Relaxed structures: I-42m Zr3GeO8(001) on Pnma Sr2Ge(100)

2 cells of Zr3GeO8(001) on 1 of Sr2Ge(100), with [010] along [010]; the film is strained by +2.6% and −4.5% in the plane and +1.2% along its normal. The learned potential PET-MAD placed the film on the substrate, for up to three pairs of terminations. DFT then relaxed up to 6 Å on each side of the interface, with the rest of the substrate held and the rest of the film rigid, and the same atoms of each slab alone.

The interface (20 Ge, 64 O, 24 Sr and 24 Zr atoms), relaxed in r2SCAN+rVV10:
132
Lattice="5.1402 0 0 0 9.5694 0 0 0 60.48" pbc="T T F"
Sr 1.286 7.729 7.661
Sr 1.284 3.782 8.144
Ge 3.856 5.863 8.892
Ge 1.287 0.982 9.365
Sr 3.858 8.996 10.016
Sr 3.861 3.115 10.992
Sr 1.289 6.472 11.354
Sr 1.285 0.746 12.519
Ge 3.855 8.595 13.22
Ge 1.285 3.81 13.277
Sr 3.855 5.537 14.044
Sr 3.855 1.677 15.126
Sr 1.285 7.893 15.427
Sr 1.285 4.032 16.509
Ge 1.285 0.974 17.333
Ge 3.855 5.759 17.275
Sr 3.855 8.817 18.099
Sr 3.855 3.108 19.181
Sr 1.285 6.461 19.482
Sr 1.285 0.753 20.564
Ge 3.855 8.595 21.33
Ge 1.285 3.81 21.388
Sr 3.855 5.537 22.154
Sr 3.855 1.677 23.236
Sr 1.285 7.893 23.537
Sr 1.285 4.032 24.619
Ge 1.285 0.974 25.443
Ge 3.855 5.759 25.386
Sr 3.84 8.914 26.699
Sr 1.3 6.738 27.094
Sr 3.814 2.75 27.159
Ge 1.222 0.732 28.169
Ge 3.865 5.663 28.273
Sr 1.19 3.679 30.267
Sr 0.933 7.642 30.442
Sr 3.629 0.646 30.643
O 1.596 5.621 31.367
O 0.784 0.321 31.464
O 2.527 2.311 32.119
O 4.812 4.113 32.146
Ge 3.12 7.696 32.681
Ge 3.655 3.265 33.119
Zr 0.957 5.615 33.218
Zr 1.24 0.873 33.288
O 4.359 6.724 33.736
O 2.877 9.287 33.779
O 4.68 2.034 33.917
O 2.576 4.355 34.004
O 0.252 9.329 34.796
O 2.161 1.906 34.925
O 0.004 4.525 34.878
O 1.884 6.583 34.956
Zr 3.758 0.78 35.558
Zr 3.614 5.657 35.585
Zr 1.108 3.261 36.014
Zr 1.101 8.021 36.074
O 4.614 2.223 36.726
O 4.578 7.032 36.742
O 2.726 9.054 36.749
O 2.699 4.286 36.789
O 2.077 1.998 37.612
O 0.079 4.52 37.585
O 2.094 6.782 37.622
O 0.067 9.318 37.567
Ge 1.081 0.856 38.491
Zr 3.651 3.247 38.49
Ge 1.081 5.64 38.491
Zr 3.651 8.031 38.49
O 0.009 1.902 39.43
O 2.145 4.585 39.428
O 0.009 6.687 39.43
O 2.145 9.37 39.428
O 2.658 2.287 40.176
O 4.635 4.199 40.181
O 2.658 7.072 40.176
O 4.635 8.983 40.181
Zr 1.082 3.249 41.062
Zr 1.082 8.034 41.062
Zr 3.652 0.857 41.21
Zr 3.652 5.642 41.21
O 0.094 1.814 42.094
O 2.07 4.683 42.095
O 0.094 6.599 42.094
O 2.07 9.467 42.095
O 2.587 2.193 42.845
O 4.715 4.303 42.846
O 2.587 6.978 42.845
O 4.715 9.088 42.846
Zr 1.081 0.854 43.782
Ge 3.651 3.248 43.782
Zr 1.081 5.639 43.782
Ge 3.651 8.033 43.782
O 4.715 2.193 44.719
O 2.579 4.295 44.721
O 4.715 6.978 44.719
O 2.579 9.079 44.721
O 2.065 1.806 45.473
O 0.088 4.679 45.467
O 2.065 6.591 45.473
O 0.088 9.464 45.467
Zr 3.652 0.857 46.354
Zr 3.652 5.642 46.354
Zr 1.082 3.249 46.501
Zr 1.082 8.034 46.501
O 4.64 2.29 47.386
O 2.664 4.206 47.386
O 4.64 7.075 47.386
O 2.664 8.991 47.386
O 0.011 4.575 48.149
O 0.011 9.36 48.149
O 2.155 1.921 48.151
O 2.155 6.706 48.151
Ge 1.083 0.854 49.064
Zr 3.653 3.247 49.082
Ge 1.083 5.639 49.064
Zr 3.653 8.031 49.082
O 0.028 1.935 49.977
O 2.139 4.56 49.977
O 0.028 6.72 49.977
O 2.139 9.345 49.977
O 2.65 2.262 50.812
O 4.66 4.232 50.811
O 2.65 7.047 50.812
O 4.66 9.017 50.811
Zr 1.085 3.247 51.654
Zr 1.085 8.032 51.654
Zr 3.655 0.855 51.785
Zr 3.655 5.64 51.785
O 5.041 1.985 52.691
O 2.265 4.513 52.69
O 5.041 6.77 52.691
O 2.265 9.298 52.69

The strained slab of I-42m Zr3GeO8(001) alone (8 Ge, 64 O and 24 Zr atoms), relaxed in r2SCAN+rVV10:
96
Lattice="5.1402 0 0 0 9.5694 0 0 0 33.6" pbc="T T F"
O 2.104 1.92 6.6
O 4.585 4.085 6.599
O 2.104 6.705 6.6
O 4.585 8.87 6.6
Ge 3.35 3.002 7.284
Ge 3.35 7.787 7.284
Zr 0.794 0.599 7.556
Zr 0.794 5.383 7.556
O 4.358 1.855 8.219
O 4.358 6.639 8.219
O 2.348 4.093 8.302
O 2.348 8.878 8.302
O 5.023 4.421 9.248
O 5.022 9.206 9.248
O 1.759 1.571 9.255
O 1.759 6.356 9.255
Zr 3.466 0.732 9.986
Zr 3.466 5.517 9.985
Zr 0.994 3.115 10.295
Zr 0.994 7.899 10.295
O 4.553 2.046 11.074
O 2.644 4.029 11.079
O 4.552 6.83 11.074
O 2.644 8.814 11.079
O 2.085 1.746 11.875
O 0.038 4.311 11.93
O 2.085 6.53 11.875
O 0.038 9.096 11.93
Ge 1.064 0.653 12.806
Zr 3.634 3.045 12.806
Ge 1.064 5.438 12.806
Zr 3.634 7.829 12.806
O 5.132 1.7 13.745
O 2.128 4.383 13.743
O 5.132 6.485 13.745
O 2.128 9.168 13.743
O 2.641 2.085 14.491
O 4.618 3.997 14.497
O 2.641 6.869 14.491
O 4.618 8.781 14.497
Zr 1.065 3.047 15.378
Zr 1.065 7.832 15.378
Zr 3.635 0.655 15.525
Zr 3.635 5.439 15.525
O 0.077 1.612 16.41
O 2.053 4.481 16.41
O 0.077 6.396 16.41
O 2.053 9.265 16.41
O 2.57 1.991 17.16
O 4.698 4.101 17.162
O 2.57 6.776 17.16
O 4.698 8.886 17.162
Zr 1.064 0.652 18.097
Ge 3.634 3.046 18.098
Zr 1.064 5.437 18.097
Ge 3.634 7.83 18.098
O 4.698 1.991 19.035
O 2.562 4.092 19.037
O 4.698 6.776 19.035
O 2.562 8.877 19.037
O 2.048 1.604 19.788
O 0.071 4.477 19.783
O 2.048 6.389 19.788
O 0.071 9.262 19.783
Zr 3.635 0.655 20.669
Zr 3.635 5.44 20.669
Zr 1.065 3.047 20.817
Zr 1.065 7.832 20.817
O 4.623 2.088 21.702
O 2.647 4.004 21.701
O 4.623 6.873 21.702
O 2.647 8.789 21.701
O 2.138 1.719 22.466
O 5.134 4.373 22.464
O 2.138 6.504 22.466
O 5.134 9.158 22.464
Ge 1.066 0.652 23.38
Zr 3.636 3.045 23.398
Ge 1.066 5.437 23.38
Zr 3.636 7.829 23.398
O 0.011 1.733 24.293
O 2.122 4.358 24.292
O 0.011 6.518 24.293
O 2.122 9.143 24.292
O 2.633 2.06 25.127
O 4.643 4.03 25.127
O 2.633 6.845 25.127
O 4.643 8.814 25.127
Zr 1.068 3.045 25.97
Zr 1.068 7.83 25.97
Zr 3.638 0.653 26.101
Zr 3.638 5.438 26.101
O 5.024 1.783 27.007
O 2.248 4.311 27.006
O 5.024 6.567 27.007
O 2.248 9.096 27.006

The interface (20 Ge, 64 O, 24 Sr and 24 Zr atoms), relaxed in r2SCAN+rVV10:
132
Lattice="5.1402 0 0 0 9.5694 0 0 0 60.48" pbc="T T F"
Sr 1.286 7.729 7.269
Sr 1.284 3.782 7.752
Ge 3.856 5.863 8.5
Ge 1.287 0.982 8.973
Sr 3.858 8.996 9.624
Sr 3.861 3.115 10.6
Sr 1.289 6.472 10.962
Sr 1.285 0.746 12.127
Ge 3.855 8.595 12.828
Ge 1.285 3.81 12.885
Sr 3.855 5.537 13.652
Sr 3.855 1.677 14.734
Sr 1.285 7.893 15.035
Sr 1.285 4.032 16.117
Ge 1.285 0.974 16.941
Ge 3.855 5.759 16.883
Sr 3.855 8.817 17.707
Sr 3.855 3.108 18.789
Sr 1.285 6.461 19.09
Sr 1.285 0.753 20.172
Ge 3.855 8.595 20.939
Ge 1.285 3.81 20.996
Sr 3.855 5.537 21.762
Sr 3.855 1.677 22.844
Sr 1.285 7.893 23.145
Sr 1.285 4.032 24.227
Ge 3.855 5.759 24.994
Ge 1.285 0.974 25.051
Sr 3.867 8.796 25.779
Sr 3.871 3.226 27.037
Sr 1.337 6.418 27.479
Sr 1.291 0.624 28.257
Ge 3.879 8.528 28.887
Ge 1.32 3.698 29.392
Sr 3.973 5.87 30.544
Sr 3.83 1.696 30.696
O 2.798 0.385 32.68
O 2.886 5.138 32.718
O 5.046 7.166 32.66
O 4.963 2.433 32.761
Zr 1.347 1.412 33.632
Zr 1.366 6.153 33.602
Zr 3.933 8.559 33.672
Zr 3.925 3.799 33.842
O 2.358 7.607 34.534
O 0.353 9.522 34.548
O 2.331 2.822 34.63
O 0.399 4.751 34.623
O 2.854 0.323 35.395
O 4.981 2.458 35.442
O 2.886 5.111 35.434
O 5.001 7.244 35.389
Ge 3.912 1.375 36.333
Zr 1.363 3.783 36.344
Ge 3.95 6.192 36.335
Zr 1.359 8.566 36.294
O 4.993 0.312 37.235
O 2.867 7.252 37.233
O 2.862 2.45 37.263
O 5.002 5.115 37.261
O 0.372 2.819 38.023
O 2.354 4.75 38.021
O 0.37 7.601 38.007
O 2.348 9.531 38.01
Zr 3.932 3.784 38.895
Zr 3.932 8.568 38.895
Zr 1.362 1.391 39.042
Zr 1.362 6.176 39.042
O 4.92 0.432 39.927
O 2.944 2.348 39.927
O 4.92 5.217 39.927
O 2.944 7.133 39.927
O 2.425 0.053 40.679
O 0.296 2.728 40.677
O 2.425 4.838 40.679
O 0.296 7.512 40.677
Zr 3.931 1.389 41.614
Ge 1.361 3.782 41.615
Zr 3.931 6.173 41.614
Ge 1.361 8.567 41.615
O 0.289 0.044 42.554
O 2.425 2.727 42.552
O 0.289 4.829 42.554
O 2.425 7.512 42.552
O 2.938 0.429 43.3
O 4.915 2.341 43.305
O 2.938 5.213 43.3
O 4.915 7.125 43.305
Zr 1.362 1.391 44.186
Zr 1.362 6.176 44.186
Zr 3.932 3.784 44.334
Zr 3.932 8.568 44.334
O 2.35 2.825 45.219
O 0.374 4.74 45.218
O 2.35 7.609 45.219
O 0.374 9.525 45.218
O 2.867 0.335 45.969
O 4.995 2.445 45.97
O 2.867 5.12 45.969
O 4.995 7.23 45.97
Ge 3.931 1.39 46.906
Zr 1.361 3.781 46.906
Ge 3.931 6.174 46.906
Zr 1.361 8.566 46.906
O 4.995 0.335 47.843
O 2.859 2.436 47.845
O 4.995 5.12 47.843
O 2.859 7.221 47.845
O 0.394 2.81 48.628
O 2.325 4.747 48.632
O 0.394 7.595 48.628
O 2.325 9.532 48.632
Zr 3.935 3.785 49.432
Zr 3.935 8.57 49.432
Zr 1.368 1.393 49.708
Zr 1.368 6.178 49.708
O 4.888 0.418 50.477
O 2.989 2.362 50.478
O 4.888 5.203 50.477
O 2.989 7.147 50.478
O 2.379 0.123 51.449
O 0.361 2.659 51.447
O 2.379 4.907 51.449
O 0.361 7.444 51.447
Zr 3.939 1.39 52.159
Zr 3.939 6.174 52.159
Ge 1.368 3.784 52.417
Ge 1.368 8.569 52.417
O 0.131 0.082 53.118
O 2.607 2.702 53.117
O 0.131 4.867 53.118
O 2.607 7.487 53.117

The strained slab of I-42m Zr3GeO8(001) alone (8 Ge, 64 O and 24 Zr atoms), relaxed in r2SCAN+rVV10:
96
Lattice="5.1402 0 0 0 9.5694 0 0 0 33.6" pbc="T T F"
O 2.782 0.255 6.605
O 5.128 2.494 6.605
O 2.782 5.04 6.605
O 5.127 7.278 6.605
Zr 1.385 1.374 7.499
Zr 1.385 6.159 7.498
Zr 3.954 3.767 7.628
Zr 3.954 8.551 7.628
O 2.389 2.783 8.473
O 0.378 4.752 8.473
O 2.389 7.567 8.473
O 0.378 9.537 8.473
O 2.894 0.296 9.31
O 5.013 2.454 9.311
O 2.894 5.081 9.31
O 5.012 7.238 9.311
Ge 3.954 1.375 10.218
Zr 1.384 3.767 10.204
Ge 3.953 6.159 10.219
Zr 1.384 8.552 10.204
O 5.023 0.309 11.134
O 2.883 2.439 11.135
O 5.024 5.093 11.134
O 2.883 7.224 11.135
O 0.397 2.804 11.903
O 2.372 4.728 11.905
O 0.396 7.589 11.903
O 2.372 9.513 11.904
Zr 3.957 3.769 12.781
Zr 3.957 8.553 12.781
Zr 1.387 1.376 12.928
Zr 1.387 6.161 12.928
O 4.945 0.417 13.814
O 2.969 2.333 13.813
O 4.945 5.202 13.814
O 2.969 7.118 13.813
O 2.45 0.038 14.565
O 0.322 2.713 14.563
O 2.45 4.822 14.565
O 0.322 7.497 14.563
Zr 3.956 1.373 15.5
Ge 1.386 3.767 15.501
Zr 3.956 6.158 15.5
Ge 1.386 8.552 15.501
O 0.314 0.029 16.44
O 2.45 2.712 16.438
O 0.314 4.814 16.44
O 2.45 7.497 16.438
O 2.963 0.414 17.186
O 4.94 2.325 17.192
O 2.963 5.198 17.186
O 4.94 7.11 17.192
Zr 1.387 1.376 18.072
Zr 1.387 6.161 18.072
Zr 3.957 3.769 18.22
Zr 3.957 8.553 18.22
O 2.375 2.809 19.105
O 0.399 4.725 19.105
O 2.375 7.594 19.105
O 0.399 9.51 19.105
O 2.892 0.32 19.855
O 5.02 2.43 19.856
O 2.892 5.105 19.855
O 5.02 7.215 19.856
Ge 3.956 1.375 20.792
Zr 1.386 3.766 20.792
Ge 3.956 6.159 20.792
Zr 1.386 8.55 20.792
O 5.02 0.32 21.73
O 2.884 2.421 21.731
O 5.02 5.105 21.73
O 2.884 7.206 21.731
O 0.419 2.795 22.515
O 2.35 4.732 22.518
O 0.419 7.58 22.515
O 2.35 9.517 22.518
Zr 3.96 3.77 23.319
Zr 3.96 8.555 23.319
Zr 1.393 1.378 23.594
Zr 1.393 6.163 23.594
O 4.914 0.403 24.363
O 3.014 2.347 24.364
O 4.914 5.188 24.363
O 3.014 7.132 24.364
O 2.404 0.108 25.335
O 0.386 2.644 25.333
O 2.404 4.892 25.335
O 0.386 7.429 25.333
Zr 3.965 1.375 26.046
Zr 3.965 6.159 26.046
Ge 1.393 3.769 26.303
Ge 1.393 8.553 26.303
O 0.156 0.067 27.004
O 2.632 2.687 27.004
O 0.156 4.851 27.004
O 2.632 7.472 27.004
